Relaxed crystal structures

Gd3Mo6SbO24 (P1), relaxed in r2SCAN:
{"group": "P1", "cell": {"a": 6.863, "b": 6.938, "c": 11.518, "alpha": 100.89, "beta": 100.13, "gamma": 113.45}, "sites": [["Sb", "1a", 0.6599, 0.9751, 0.9089], ["Gd", "1a", 0.2956, 0.0536, 0.0954], ["Gd", "1a", 0.0465, 0.3018, 0.5899], ["Gd", "1a", 0.9526, 0.6938, 0.4082], ["Mo", "1a", 0.1283, 0.8761, 0.7482], ["Mo", "1a", 0.8764, 0.1228, 0.254], ["Mo", "1a", 0.4766, 0.1965, 0.44], ["Mo", "1a", 0.5278, 0.7974, 0.5595], ["Mo", "1a", 0.7994, 0.5177, 0.0549], ["Mo", "1a", 0.1978, 0.4866, 0.9428], ["O", "1a", 0.9474, 0.0231, 0.1216], ["O", "1a", 0.0843, 0.9819, 0.8864], ["O", "1a", 0.9627, 0.0495, 0.3898], ["O", "1a", 0.0398, 0.9498, 0.6143], ["O", "1a", 0.6198, 0.2129, 0.0313], ["O", "1a", 0.3708, 0.7841, 0.9568], ["O", "1a", 0.7745, 0.3598, 0.4573], ["O", "1a", 0.2297, 0.6383, 0.5437], ["O", "1a", 0.6743, 0.0933, 0.5845], ["O", "1a", 0.322, 0.9029, 0.4092], ["O", "1a", 0.8963, 0.3336, 0.9159], ["O", "1a", 0.0976, 0.6822, 0.0781], ["O", "1a", 0.3873, 0.3163, 0.5526], ["O", "1a", 0.6143, 0.6789, 0.4443], ["O", "1a", 0.6642, 0.596, 0.9497], ["O", "1a", 0.3112, 0.394, 0.053], ["O", "1a", 0.5877, 0.0156, 0.2178], ["O", "1a", 0.426, 0.9889, 0.776], ["O", "1a", 0.9933, 0.4074, 0.2802], ["O", "1a", 0.0107, 0.5926, 0.7212], ["O", "1a", 0.3555, 0.2281, 0.3011], ["O", "1a", 0.6581, 0.7693, 0.6941], ["O", "1a", 0.7746, 0.6265, 0.1995], ["O", "1a", 0.2161, 0.3616, 0.801]]}

Gd3InMo6O24 (P1), relaxed in r2SCAN:
{"group": "P1", "cell": {"a": 6.806, "b": 6.847, "c": 11.444, "alpha": 101.65, "beta": 98.99, "gamma": 113.93}, "sites": [["In", "1a", 0.7058, 0.9589, 0.9145], ["Gd", "1a", 0.3001, 0.0533, 0.0867], ["Gd", "1a", 0.0363, 0.2985, 0.592], ["Gd", "1a", 0.9529, 0.7015, 0.4078], ["Mo", "1a", 0.1261, 0.8822, 0.7511], ["Mo", "1a", 0.8708, 0.1175, 0.2471], ["Mo", "1a", 0.4567, 0.2147, 0.4275], ["Mo", "1a", 0.5356, 0.7927, 0.582], ["Mo", "1a", 0.8004, 0.516, 0.0493], ["Mo", "1a", 0.2106, 0.4843, 0.942], ["O", "1a", 0.93, 0.0264, 0.1022], ["O", "1a", 0.0592, 0.9764, 0.8912], ["O", "1a", 0.9582, 0.0492, 0.3848], ["O", "1a", 0.0306, 0.9465, 0.6135], ["O", "1a", 0.631, 0.2209, 0.0374], ["O", "1a", 0.3871, 0.7804, 0.9553], ["O", "1a", 0.7596, 0.3515, 0.4569], ["O", "1a", 0.2321, 0.6539, 0.5469], ["O", "1a", 0.669, 0.0821, 0.6017], ["O", "1a", 0.32, 0.923, 0.4008], ["O", "1a", 0.9037, 0.3135, 0.9192], ["O", "1a", 0.1043, 0.6763, 0.0712], ["O", "1a", 0.3745, 0.3311, 0.5504], ["O", "1a", 0.6182, 0.6731, 0.4605], ["O", "1a", 0.6807, 0.6057, 0.941], ["O", "1a", 0.3356, 0.4007, 0.0522], ["O", "1a", 0.5833, 0.0157, 0.2197], ["O", "1a", 0.4147, 0.9921, 0.7816], ["O", "1a", 0.9892, 0.4074, 0.2817], ["O", "1a", 0.0107, 0.592, 0.7237], ["O", "1a", 0.3371, 0.246, 0.288], ["O", "1a", 0.6526, 0.7678, 0.7253], ["O", "1a", 0.7944, 0.6504, 0.1976], ["O", "1a", 0.2182, 0.3484, 0.7961]]}

Gd3BiMo6O24 (P1), relaxed in r2SCAN:
{"group": "P1", "cell": {"a": 6.875, "b": 6.887, "c": 11.495, "alpha": 100.45, "beta": 100.54, "gamma": 113.1}, "sites": [["Bi", "1a", 0.691, 0.9567, 0.9067], ["Gd", "1a", 0.3017, 0.0489, 0.0928], ["Gd", "1a", 0.0486, 0.3025, 0.5908], ["Gd", "1a", 0.952, 0.6975, 0.4087], ["Mo", "1a", 0.1238, 0.8787, 0.7488], ["Mo", "1a", 0.8791, 0.1217, 0.2511], ["Mo", "1a", 0.4805, 0.1993, 0.4427], ["Mo", "1a", 0.5208, 0.7994, 0.556], ["Mo", "1a", 0.8013, 0.5231, 0.0606], ["Mo", "1a", 0.1981, 0.4794, 0.9406], ["O", "1a", 0.9507, 0.0299, 0.1153], ["O", "1a", 0.0646, 0.9731, 0.8878], ["O", "1a", 0.9696, 0.055, 0.3895], ["O", "1a", 0.0309, 0.9463, 0.6114], ["O", "1a", 0.6352, 0.2276, 0.0426], ["O", "1a", 0.3609, 0.7744, 0.957], ["O", "1a", 0.774, 0.3658, 0.4585], ["O", "1a", 0.2276, 0.6341, 0.5412], ["O", "1a", 0.6744, 0.0972, 0.5829], ["O", "1a", 0.3257, 0.902, 0.4156], ["O", "1a", 0.9003, 0.3325, 0.9133], ["O", "1a", 0.0979, 0.6753, 0.0857], ["O", "1a", 0.3903, 0.321, 0.5533], ["O", "1a", 0.6095, 0.6782, 0.4444], ["O", "1a", 0.6741, 0.6052, 0.9486], ["O", "1a", 0.3164, 0.3888, 0.0525], ["O", "1a", 0.5927, 0.01, 0.2188], ["O", "1a", 0.4115, 0.991, 0.7759], ["O", "1a", 0.9881, 0.4071, 0.2802], ["O", "1a", 0.0133, 0.5936, 0.7191], ["O", "1a", 0.3545, 0.2191, 0.3], ["O", "1a", 0.651, 0.7778, 0.697], ["O", "1a", 0.7786, 0.6474, 0.2026], ["O", "1a", 0.2194, 0.3534, 0.7989]]}

Gd3ScMo6O24 (P1), relaxed in r2SCAN:
{"group": "P1", "cell": {"a": 6.776, "b": 6.823, "c": 11.418, "alpha": 101.74, "beta": 99.05, "gamma": 113.72}, "sites": [["Sc", "1a", 0.7028, 0.9607, 0.9155], ["Gd", "1a", 0.2992, 0.0518, 0.0863], ["Gd", "1a", 0.0362, 0.2985, 0.5925], ["Gd", "1a", 0.9517, 0.7007, 0.4075], ["Mo", "1a", 0.1267, 0.8827, 0.7528], ["Mo", "1a", 0.8701, 0.1167, 0.2465], ["Mo", "1a", 0.4563, 0.213, 0.4275], ["Mo", "1a", 0.5349, 0.7952, 0.5833], ["Mo", "1a", 0.7992, 0.5122, 0.0467], ["Mo", "1a", 0.212, 0.4837, 0.9421], ["O", "1a", 0.9244, 0.025, 0.1], ["O", "1a", 0.054, 0.9759, 0.8911], ["O", "1a", 0.9582, 0.0476, 0.3844], ["O", "1a", 0.0307, 0.946, 0.6145], ["O", "1a", 0.6301, 0.2151, 0.0348], ["O", "1a", 0.3927, 0.779, 0.9563], ["O", "1a", 0.7599, 0.3516, 0.4568], ["O", "1a", 0.2305, 0.6554, 0.5492], ["O", "1a", 0.6686, 0.0854, 0.6029], ["O", "1a", 0.3206, 0.9206, 0.4012], ["O", "1a", 0.9044, 0.3093, 0.9191], ["O", "1a", 0.1046, 0.6754, 0.0706], ["O", "1a", 0.3749, 0.3305, 0.5511], ["O", "1a", 0.6175, 0.6737, 0.4615], ["O", "1a", 0.6833, 0.6078, 0.9396], ["O", "1a", 0.3389, 0.4004, 0.0525], ["O", "1a", 0.5819, 0.0163, 0.2211], ["O", "1a", 0.4174, 0.9932, 0.7874], ["O", "1a", 0.9903, 0.4074, 0.2817], ["O", "1a", 0.0119, 0.5922, 0.7272], ["O", "1a", 0.3341, 0.244, 0.2879], ["O", "1a", 0.6508, 0.773, 0.7276], ["O", "1a", 0.7942, 0.6473, 0.1955], ["O", "1a", 0.2203, 0.3471, 0.796]]}

LaGd3Mo6O24 (P1), relaxed in r2SCAN:
{"group": "P1", "cell": {"a": 6.91, "b": 6.87, "c": 11.686, "alpha": 99.45, "beta": 101.08, "gamma": 113.66}, "sites": [["La", "1a", 0.7001, 0.9564, 0.9094], ["Gd", "1a", 0.2995, 0.0443, 0.0959], ["Gd", "1a", 0.0496, 0.3017, 0.5898], ["Gd", "1a", 0.9519, 0.7026, 0.4139], ["Mo", "1a", 0.1167, 0.8758, 0.7484], ["Mo", "1a", 0.8798, 0.1278, 0.2538], ["Mo", "1a", 0.4799, 0.201, 0.4424], ["Mo", "1a", 0.5215, 0.799, 0.5571], ["Mo", "1a", 0.7909, 0.5401, 0.0812], ["Mo", "1a", 0.211, 0.4647, 0.9303], ["O", "1a", 0.9553, 0.0378, 0.1225], ["O", "1a", 0.0575, 0.9658, 0.8862], ["O", "1a", 0.9711, 0.062, 0.391], ["O", "1a", 0.0279, 0.9452, 0.6114], ["O", "1a", 0.6512, 0.2402, 0.0511], ["O", "1a", 0.3424, 0.7642, 0.961], ["O", "1a", 0.7748, 0.367, 0.4597], ["O", "1a", 0.2279, 0.6349, 0.5422], ["O", "1a", 0.6739, 0.0978, 0.5839], ["O", "1a", 0.3254, 0.9032, 0.4168], ["O", "1a", 0.9234, 0.342, 0.9061], ["O", "1a", 0.079, 0.6814, 0.1065], ["O", "1a", 0.3888, 0.3211, 0.5493], ["O", "1a", 0.6099, 0.6807, 0.4482], ["O", "1a", 0.6676, 0.6164, 0.9622], ["O", "1a", 0.3173, 0.3728, 0.0476], ["O", "1a", 0.5926, 0.0103, 0.219], ["O", "1a", 0.402, 0.9875, 0.7772], ["O", "1a", 0.9839, 0.414, 0.2833], ["O", "1a", 0.0117, 0.5901, 0.7163], ["O", "1a", 0.3592, 0.2207, 0.3002], ["O", "1a", 0.6501, 0.7768, 0.6967], ["O", "1a", 0.7526, 0.6526, 0.2169], ["O", "1a", 0.2403, 0.3523, 0.7909]]}

Gd3LuMo6O24 (P1), relaxed in r2SCAN:
{"group": "P1", "cell": {"a": 6.787, "b": 6.812, "c": 11.49, "alpha": 101.03, "beta": 99.79, "gamma": 113.28}, "sites": [["Lu", "1a", 0.7008, 0.9539, 0.9123], ["Gd", "1a", 0.2998, 0.0494, 0.0891], ["Gd", "1a", 0.043, 0.3001, 0.5925], ["Gd", "1a", 0.9529, 0.6995, 0.4087], ["Mo", "1a", 0.1244, 0.881, 0.7524], ["Mo", "1a", 0.8757, 0.1193, 0.2492], ["Mo", "1a", 0.4643, 0.2045, 0.4311], ["Mo", "1a", 0.5324, 0.7984, 0.5742], ["Mo", "1a", 0.7988, 0.5197, 0.0551], ["Mo", "1a", 0.203, 0.4784, 0.9403], ["O", "1a", 0.9358, 0.0284, 0.1066], ["O", "1a", 0.0527, 0.9723, 0.8903], ["O", "1a", 0.9649, 0.0502, 0.387], ["O", "1a", 0.0325, 0.9468, 0.6142], ["O", "1a", 0.6345, 0.2226, 0.0399], ["O", "1a", 0.3731, 0.775, 0.9568], ["O", "1a", 0.7659, 0.3535, 0.4563], ["O", "1a", 0.2302, 0.649, 0.5473], ["O", "1a", 0.6711, 0.0916, 0.5983], ["O", "1a", 0.3258, 0.9105, 0.4049], ["O", "1a", 0.9012, 0.3184, 0.9152], ["O", "1a", 0.1001, 0.6727, 0.081], ["O", "1a", 0.3803, 0.3235, 0.5499], ["O", "1a", 0.6175, 0.6778, 0.4564], ["O", "1a", 0.6815, 0.6143, 0.9453], ["O", "1a", 0.3288, 0.3933, 0.0518], ["O", "1a", 0.5873, 0.0147, 0.2212], ["O", "1a", 0.4143, 0.9893, 0.7853], ["O", "1a", 0.9908, 0.4085, 0.2817], ["O", "1a", 0.0107, 0.5917, 0.7235], ["O", "1a", 0.3403, 0.236, 0.2922], ["O", "1a", 0.6521, 0.7698, 0.7151], ["O", "1a", 0.7833, 0.6491, 0.1998], ["O", "1a", 0.222, 0.3483, 0.7973]]}

Gd3YMo6O24 (P1), relaxed in r2SCAN:
{"group": "P1", "cell": {"a": 6.82, "b": 6.827, "c": 11.48, "alpha": 100.66, "beta": 100.31, "gamma": 113.03}, "sites": [["Y", "1a", 0.6992, 0.9531, 0.9095], ["Gd", "1a", 0.3015, 0.0484, 0.0902], ["Gd", "1a", 0.0467, 0.3015, 0.5916], ["Gd", "1a", 0.9522, 0.6981, 0.4082], ["Mo", "1a", 0.122, 0.88, 0.7508], ["Mo", "1a", 0.8784, 0.1199, 0.2493], ["Mo", "1a", 0.4732, 0.1995, 0.4369], ["Mo", "1a", 0.5259, 0.8015, 0.5644], ["Mo", "1a", 0.8001, 0.5212, 0.0572], ["Mo", "1a", 0.2009, 0.478, 0.94], ["O", "1a", 0.942, 0.029, 0.1089], ["O", "1a", 0.0528, 0.971, 0.889], ["O", "1a", 0.9688, 0.0522, 0.3878], ["O", "1a", 0.0309, 0.9462, 0.612], ["O", "1a", 0.6365, 0.2255, 0.0413], ["O", "1a", 0.3672, 0.7735, 0.9566], ["O", "1a", 0.7705, 0.3592, 0.456], ["O", "1a", 0.2283, 0.6414, 0.5446], ["O", "1a", 0.6721, 0.0978, 0.5903], ["O", "1a", 0.3276, 0.903, 0.4106], ["O", "1a", 0.9017, 0.3236, 0.9139], ["O", "1a", 0.0991, 0.6728, 0.0837], ["O", "1a", 0.3862, 0.3212, 0.5513], ["O", "1a", 0.6136, 0.6793, 0.4506], ["O", "1a", 0.6795, 0.6124, 0.9459], ["O", "1a", 0.3247, 0.3908, 0.0522], ["O", "1a", 0.591, 0.012, 0.2202], ["O", "1a", 0.41, 0.9894, 0.7821], ["O", "1a", 0.9905, 0.4076, 0.2803], ["O", "1a", 0.0107, 0.5922, 0.7212], ["O", "1a", 0.3461, 0.2249, 0.2961], ["O", "1a", 0.6508, 0.7772, 0.7061], ["O", "1a", 0.7811, 0.6496, 0.2005], ["O", "1a", 0.2214, 0.3491, 0.7976]]}
